Relaxed structures from a DFT study of the C vacancy at the C core of the Lomer edge dislocation in SiC (F-43m)

They can include metastable forms and reference structures, such as a clean host or a free molecule. Learned potentials proposed many of the starting structures, and made any amorphous part.

The defect in the dipole's cell (C279Si280), relaxed in r2SCAN:
559
Lattice="15.3561 -15.482 -1.5404 15.3562 15.482 1.5401 0 0 12.3218" pbc="T T T"
Si 15.309 -13.822 0.001
C 13.907 -12.656 0.001
C 16.964 -12.726 0.001
Si 15.746 -9.395 0.002
Si 18.825 -9.443 0.001
Si 12.736 -9.32 0.002
Si 9.723 -9.215 0.003
C 20.431 -8.356 0.001
C 14.277 -8.261 0.003
C 17.313 -8.302 0.002
C 8.182 -8.201 0.001
C 11.266 -8.212 0.002
Si 6.652 -5.161 0
Si 9.73 -5.161 0
Si 12.744 -5.065 0.003
Si 15.75 -4.965 0.012
Si 18.832 -4.946 0.002
Si 21.987 -4.901 -0.008
Si 25.136 -4.9 -0.008
C 8.191 -4.177 0
C 5.181 -4.059 0
C 11.202 -4.058 0
C 14.175 -3.896 0.005
C 17.243 -3.827 0.021
C 20.365 -3.816 -0.013
C 26.757 -3.799 -0.002
C 23.575 -3.73 -0.014
Si 7.04 -1.039 0
Si 9.34 -1.04 0
Si 4.179 -0.677 0.001
Si 12.203 -0.674 0.003
Si 1.126 -0.583 0.001
Si 15.258 -0.571 0.009
Si 18.359 -0.511 0.012
Si 28.734 -0.519 0.001
Si 21.597 -0.407 0.014
Si 25.541 -0.376 0.001
C 15.064 -14.908 1.541
Si 14.067 -11.567 1.541
Si 17.119 -11.633 1.541
C 18.756 -10.562 1.541
C 15.659 -10.49 1.541
C 12.669 -10.379 1.541
Si 8.187 -7.185 1.54
Si 11.275 -7.186 1.541
Si 14.294 -7.188 1.542
Si 17.331 -7.187 1.543
Si 20.44 -7.206 1.541
Si 23.55 -7.217 1.54
C 6.642 -6.177 1.54
C 9.735 -6.178 1.541
C 12.782 -6.115 1.542
C 15.799 -6.07 1.545
C 18.876 -6.072 1.542
C 22 -6.047 1.539
Si 8.192 -3.174 1.54
Si 5.253 -3.016 1.54
Si 11.134 -3.013 1.541
Si 14.065 -2.804 1.546
Si 20.329 -2.698 1.518
Si 26.846 -2.676 1.54
Si 23.593 -2.583 1.519
C 6.774 -2.05 1.54
C 9.609 -2.049 1.54
C 3.932 -1.759 1.541
C 12.455 -1.755 1.542
C 18.685 -1.581 1.543
C 21.897 -1.579 1.496
C 28.535 -1.615 1.54
C 25.333 -1.499 1.536
Si 6.233 1.435 1.541
Si 10.13 1.437 1.541
Si 3.045 1.597 1.541
Si 13.305 1.61 1.545
Si 19.282 1.841 1.503
Si 27.639 1.752 1.542
Si 24.81 2.065 1.547
C 8.178 2.408 1.54
C 4.776 2.654 1.541
C 11.576 2.663 1.54
C 14.715 2.797 1.528
C 17.735 2.893 1.528
C 26.367 3.035 1.543
C 23.505 3.289 1.548
Si 6.619 5.942 1.54
Si 9.748 5.943 1.54
Si 12.891 6.045 1.539
Si 15.967 6.1 1.537
Si 18.986 6.17 1.54
Si 21.995 6.27 1.543
C 8.187 7.105 1.539
C 11.294 7.129 1.539
C 14.407 7.186 1.539
C 17.449 7.222 1.54
C 20.458 7.274 1.54
Si 18.999 10.411 1.54
Si 12.915 10.531 1.54
Si 16.002 10.494 1.54
C 14.52 11.621 1.541
C 17.57 11.576 1.541
Si 17.152 -2.697 1.574
C 15.494 -1.649 1.55
Si 16.347 1.694 1.56
Si 22.221 2.032 1.553
C 20.658 3.001 1.575
Si 15.309 -13.822 3.081
C 13.907 -12.656 3.081
C 16.964 -12.726 3.081
Si 15.747 -9.396 3.081
Si 18.827 -9.443 3.081
Si 12.736 -9.32 3.08
Si 9.723 -9.215 3.078
C 20.432 -8.355 3.081
C 14.277 -8.262 3.081
C 17.314 -8.302 3.081
C 8.182 -8.201 3.079
C 11.266 -8.212 3.079
Si 6.653 -5.161 3.081
Si 9.731 -5.16 3.081
Si 12.746 -5.064 3.081
Si 15.753 -4.966 3.081
Si 18.843 -4.94 3.081
Si 21.993 -4.895 3.081
Si 25.137 -4.895 3.081
C 8.192 -4.177 3.081
C 5.181 -4.059 3.081
C 11.204 -4.057 3.081
C 14.179 -3.897 3.081
C 17.248 -3.835 3.081
C 20.379 -3.799 3.081
C 26.76 -3.798 3.081
C 23.578 -3.718 3.081
Si 7.039 -1.041 3.081
Si 9.336 -1.04 3.081
Si 4.178 -0.677 3.081
Si 12.194 -0.67 3.081
Si 1.126 -0.583 3.081
Si 21.605 -0.588 3.081
Si 15.283 -0.534 3.081
Si 28.732 -0.52 3.081
Si 19.02 -0.444 3.082
Si 25.533 -0.389 3.081
C 5.897 0.376 3.081
C 10.464 0.38 3.081
C 2.798 0.514 3.081
C 13.546 0.531 3.081
C 16.553 0.712 3.081
C 27.32 0.664 3.081
C 22.656 0.997 3.08
C 24.337 1.03 3.08
Si 8.179 3.576 3.081
Si 4.903 3.76 3.081
Si 11.451 3.766 3.081
Si 14.573 3.869 3.081
Si 17.611 3.962 3.081
Si 20.585 4.101 3.081
Si 26.468 4.091 3.081
Si 23.524 4.268 3.08
C 6.591 4.781 3.081
C 9.768 4.784 3.081
C 12.949 4.935 3.081
C 16.035 5.017 3.081
C 19.038 5.115 3.081
C 21.998 5.259 3.08
C 25.057 5.254 3.08
Si 11.297 8.274 3.08
Si 14.402 8.293 3.081
Si 17.442 8.29 3.081
Si 20.459 8.297 3.081
C 9.752 9.435 3.079
C 12.865 9.407 3.081
C 15.943 9.401 3.081
C 18.954 9.364 3.081
Si 14.641 12.722 3.081
Si 17.694 12.661 3.081
C 16.27 13.811 3.081
C 15.066 -14.908 4.622
Si 14.07 -11.566 4.62
Si 17.12 -11.633 4.621
C 18.757 -10.562 4.621
C 15.661 -10.49 4.621
C 12.671 -10.379 4.619
Si 8.188 -7.186 4.62
Si 11.275 -7.187 4.619
Si 14.294 -7.188 4.619
Si 17.331 -7.187 4.62
Si 20.44 -7.206 4.622
Si 23.55 -7.217 4.623
C 6.643 -6.177 4.621
C 9.735 -6.179 4.62
C 12.782 -6.116 4.62
C 15.799 -6.07 4.618
C 18.877 -6.072 4.62
C 22 -6.047 4.624
Si 8.192 -3.174 4.621
Si 5.254 -3.016 4.622
Si 11.134 -3.014 4.621
Si 14.065 -2.804 4.616
Si 17.152 -2.697 4.589
Si 20.329 -2.699 4.645
Si 26.846 -2.676 4.622
Si 23.593 -2.583 4.642
C 6.774 -2.05 4.622
C 9.609 -2.049 4.621
C 3.932 -1.759 4.621
C 12.455 -1.755 4.62
C 15.494 -1.649 4.613
C 18.685 -1.581 4.621
C 28.535 -1.615 4.622
C 25.333 -1.499 4.625
Si 6.233 1.435 4.621
Si 10.13 1.437 4.621
Si 3.045 1.597 4.621
Si 13.305 1.61 4.618
Si 16.346 1.694 4.603
Si 27.639 1.751 4.62
Si 22.221 2.032 4.608
Si 24.81 2.065 4.614
C 8.178 2.408 4.622
C 4.776 2.654 4.621
C 11.576 2.663 4.622
C 14.714 2.797 4.634
C 17.735 2.893 4.634
C 20.658 3 4.586
C 26.367 3.035 4.617
C 23.504 3.289 4.612
Si 6.62 5.943 4.622
Si 9.748 5.944 4.622
Si 12.891 6.046 4.623
Si 15.967 6.1 4.625
Si 18.986 6.17 4.622
Si 21.996 6.27 4.618
C 8.187 7.105 4.622
C 11.294 7.13 4.622
C 14.407 7.186 4.623
C 17.449 7.222 4.622
C 20.458 7.274 4.621
Si 18.999 10.411 4.621
Si 12.917 10.531 4.622
Si 16.003 10.494 4.622
C 14.521 11.621 4.622
C 17.57 11.576 4.621
C 21.897 -1.58 4.666
Si 19.281 1.839 4.656
C 17.243 -3.827 6.142
Si 21.597 -0.407 6.148
C 19.749 0.681 6.123
C 22 5.25 6.15
Si 15.313 -13.821 6.162
C 13.914 -12.654 6.162
C 16.966 -12.726 6.162
Si 15.747 -9.395 6.161
Si 18.826 -9.443 6.161
Si 12.737 -9.32 6.159
Si 9.725 -9.217 6.157
C 20.432 -8.356 6.162
C 14.278 -8.261 6.159
C 17.314 -8.302 6.16
C 8.183 -8.205 6.157
C 11.267 -8.213 6.159
Si 6.653 -5.162 6.161
Si 9.729 -5.163 6.161
Si 12.743 -5.066 6.159
Si 15.75 -4.966 6.151
Si 18.832 -4.946 6.161
Si 21.987 -4.901 6.17
Si 25.136 -4.899 6.169
C 8.191 -4.178 6.161
C 5.182 -4.059 6.162
C 11.201 -4.059 6.161
C 14.174 -3.896 6.157
C 20.365 -3.816 6.176
C 26.756 -3.798 6.163
C 23.575 -3.729 6.176
Si 7.04 -1.039 6.161
Si 9.34 -1.039 6.161
Si 4.179 -0.677 6.161
Si 12.203 -0.674 6.159
Si 1.126 -0.583 6.162
Si 15.258 -0.571 6.154
Si 18.359 -0.512 6.151
Si 28.734 -0.518 6.161
Si 25.541 -0.376 6.16
C 5.897 0.376 6.161
C 10.477 0.378 6.16
C 2.798 0.514 6.162
C 13.575 0.523 6.158
C 16.664 0.595 6.151
C 27.325 0.667 6.162
C 22.725 1.051 6.162
C 24.36 1.056 6.161
Si 8.182 3.576 6.162
Si 4.904 3.76 6.162
Si 11.457 3.765 6.163
Si 14.581 3.868 6.167
Si 17.623 3.951 6.179
Si 20.589 4.086 6.155
Si 26.471 4.091 6.157
Si 23.531 4.266 6.152
C 6.592 4.781 6.162
C 9.771 4.783 6.163
C 12.954 4.934 6.168
C 16.043 5.014 6.17
C 19.045 5.108 6.16
C 25.061 5.255 6.155
Si 11.298 8.274 6.163
Si 14.404 8.294 6.164
Si 17.444 8.29 6.163
Si 20.46 8.296 6.161
C 9.752 9.435 6.164
C 12.866 9.407 6.163
C 15.944 9.401 6.163
C 18.955 9.364 6.162
Si 14.641 12.722 6.162
Si 17.694 12.661 6.162
C 16.27 13.811 6.162
C 15.066 -14.907 7.702
Si 14.073 -11.565 7.702
Si 17.121 -11.632 7.702
C 18.757 -10.561 7.702
C 15.663 -10.489 7.702
C 12.676 -10.375 7.702
Si 8.186 -7.191 7.701
Si 11.273 -7.19 7.701
Si 14.292 -7.188 7.699
Si 17.326 -7.189 7.701
Si 20.436 -7.208 7.703
Si 23.548 -7.218 7.705
C 6.643 -6.179 7.701
C 9.733 -6.182 7.701
C 12.779 -6.117 7.7
C 15.796 -6.068 7.696
C 18.869 -6.075 7.702
C 21.995 -6.05 7.707
Si 8.191 -3.174 7.701
Si 5.253 -3.016 7.701
Si 11.128 -3.015 7.701
Si 14.047 -2.814 7.7
Si 17.103 -2.748 7.697
Si 20.262 -2.676 7.702
Si 26.837 -2.673 7.702
Si 23.56 -2.558 7.702
C 6.774 -2.049 7.701
C 9.606 -2.048 7.701
C 3.932 -1.758 7.702
C 12.448 -1.756 7.701
C 15.469 -1.661 7.699
C 18.567 -1.602 7.699
C 28.53 -1.614 7.702
C 21.775 -1.492 7.705
C 25.32 -1.488 7.702
Si 6.234 1.435 7.702
Si 10.141 1.435 7.701
Si 3.046 1.597 7.702
Si 13.326 1.601 7.7
Si 16.41 1.666 7.696
Si 19.424 1.773 7.698
Si 27.648 1.754 7.701
Si 22.25 2.071 7.699
Si 24.831 2.077 7.7
C 8.183 2.408 7.702
C 4.777 2.654 7.702
C 11.592 2.657 7.701
C 14.757 2.766 7.702
C 17.804 2.842 7.701
C 20.698 3.043 7.697
C 26.383 3.043 7.701
C 23.537 3.31 7.699
Si 6.621 5.942 7.702
Si 9.751 5.942 7.703
Si 12.896 6.045 7.705
Si 15.973 6.098 7.707
Si 18.992 6.166 7.702
Si 21.997 6.263 7.697
C 8.188 7.104 7.703
C 11.297 7.129 7.705
C 14.411 7.185 7.705
C 17.454 7.22 7.703
C 20.462 7.271 7.7
Si 19 10.411 7.702
Si 12.916 10.532 7.703
Si 16.003 10.495 7.702
C 14.52 11.622 7.702
C 17.57 11.576 7.702
Si 15.313 -13.821 9.242
C 13.914 -12.654 9.242
C 16.966 -12.726 9.242
Si 15.747 -9.395 9.242
Si 18.825 -9.443 9.242
Si 12.738 -9.319 9.243
Si 9.725 -9.217 9.245
C 20.43 -8.357 9.242
C 14.279 -8.258 9.243
C 17.312 -8.302 9.242
C 8.183 -8.205 9.245
C 11.267 -8.212 9.244
Si 6.652 -5.162 9.241
Si 9.727 -5.163 9.241
Si 12.738 -5.069 9.242
Si 15.737 -4.979 9.242
Si 18.822 -4.948 9.242
Si 21.971 -4.89 9.242
Si 25.128 -4.891 9.242
C 8.19 -4.178 9.241
C 5.181 -4.059 9.241
C 11.198 -4.059 9.241
C 14.167 -3.901 9.242
C 17.221 -3.851 9.242
C 20.343 -3.796 9.242
C 26.751 -3.795 9.242
C 23.55 -3.705 9.242
Si 7.04 -1.039 9.242
Si 9.34 -1.039 9.242
Si 4.178 -0.677 9.242
Si 12.201 -0.675 9.242
Si 1.126 -0.583 9.242
Si 15.251 -0.577 9.242
Si 18.35 -0.513 9.242
Si 28.734 -0.518 9.242
Si 21.554 -0.375 9.242
Si 25.538 -0.372 9.242
C 5.897 0.376 9.242
C 10.479 0.378 9.242
C 2.798 0.514 9.242
C 13.577 0.519 9.242
C 16.664 0.585 9.242
C 19.757 0.675 9.242
C 27.325 0.669 9.242
C 22.723 1.059 9.241
C 24.36 1.061 9.241
Si 8.185 3.575 9.242
Si 4.905 3.76 9.242
Si 11.466 3.761 9.242
Si 14.602 3.854 9.242
Si 17.648 3.927 9.242
Si 20.606 4.098 9.241
Si 26.478 4.096 9.242
Si 23.541 4.277 9.241
C 6.594 4.78 9.242
C 9.777 4.78 9.242
C 12.968 4.924 9.242
C 16.061 5.001 9.242
C 19.053 5.108 9.242
C 22.011 5.261 9.241
C 25.07 5.261 9.241
Si 11.298 8.274 9.244
Si 14.404 8.295 9.242
Si 17.446 8.29 9.242
Si 20.462 8.294 9.241
C 9.75 9.433 9.246
C 12.865 9.408 9.243
C 15.945 9.401 9.242
C 18.957 9.363 9.242
Si 14.638 12.723 9.242
Si 17.693 12.661 9.242
C 16.269 13.812 9.242
C 15.066 -14.908 10.782
Si 14.07 -11.566 10.783
Si 17.119 -11.632 10.783
C 18.756 -10.562 10.783
C 15.66 -10.489 10.783
C 12.671 -10.377 10.784
Si 8.187 -7.186 10.783
Si 11.274 -7.187 10.784
Si 14.293 -7.187 10.786
Si 17.326 -7.189 10.784
Si 20.435 -7.208 10.781
Si 23.548 -7.219 10.779
C 6.642 -6.178 10.782
C 9.734 -6.179 10.782
C 12.78 -6.115 10.784
C 15.796 -6.068 10.789
C 18.869 -6.075 10.783
C 21.995 -6.05 10.777
Si 8.19 -3.174 10.782
Si 5.253 -3.016 10.782
Si 11.128 -3.015 10.782
Si 14.047 -2.814 10.784
Si 17.103 -2.748 10.788
Si 20.262 -2.676 10.782
Si 26.837 -2.673 10.782
Si 23.56 -2.558 10.782
C 6.774 -2.049 10.782
C 9.606 -2.049 10.782
C 3.932 -1.759 10.782
C 12.448 -1.756 10.783
C 15.469 -1.661 10.785
C 18.567 -1.602 10.785
C 28.53 -1.614 10.782
C 21.775 -1.492 10.779
C 25.32 -1.489 10.781
Si 6.234 1.435 10.782
Si 10.141 1.435 10.783
Si 3.046 1.597 10.782
Si 13.326 1.601 10.784
Si 16.41 1.666 10.788
Si 19.424 1.773 10.785
Si 27.648 1.754 10.782
Si 22.25 2.071 10.783
Si 24.831 2.077 10.783
C 8.183 2.408 10.782
C 4.777 2.654 10.782
C 11.592 2.657 10.782
C 14.757 2.766 10.782
C 17.805 2.842 10.783
C 20.698 3.043 10.786
C 26.383 3.043 10.782
C 23.537 3.31 10.784
Si 6.62 5.941 10.782
Si 9.751 5.941 10.781
Si 12.896 6.044 10.779
Si 15.974 6.098 10.777
Si 18.992 6.166 10.781
Si 21.997 6.263 10.786
C 8.188 7.101 10.782
C 11.298 7.126 10.78
C 14.412 7.185 10.779
C 17.454 7.22 10.781
C 20.462 7.271 10.783
Si 18.999 10.411 10.782
Si 12.913 10.532 10.782
Si 16.002 10.495 10.782
C 14.518 11.622 10.782
C 17.569 11.576 10.782
C 5.897 0.376 12.322
C 10.477 0.378 12.323
C 2.798 0.514 12.323
C 13.576 0.523 12.326
C 16.664 0.595 12.333
C 27.325 0.667 12.322
C 22.725 1.051 12.321
C 24.36 1.056 12.322
Si 8.182 3.576 12.322
Si 4.903 3.76 12.323
Si 11.457 3.764 12.322
Si 14.581 3.868 12.317
Si 17.623 3.951 12.305
Si 20.589 4.086 12.328
Si 26.471 4.092 12.325
Si 23.532 4.266 12.331
C 6.592 4.781 12.322
C 9.772 4.782 12.321
C 12.955 4.933 12.317
C 16.044 5.013 12.314
C 19.045 5.108 12.324
C 22 5.25 12.333
C 25.061 5.255 12.327
Si 11.298 8.273 12.319
Si 14.403 8.293 12.32
Si 17.443 8.29 12.321
Si 20.46 8.296 12.322
C 9.75 9.432 12.317
C 12.864 9.407 12.321
C 15.944 9.401 12.322
C 18.955 9.364 12.322
Si 14.638 12.723 12.322
Si 17.693 12.661 12.322
C 16.268 13.811 12.322
C 19.749 0.682 12.361
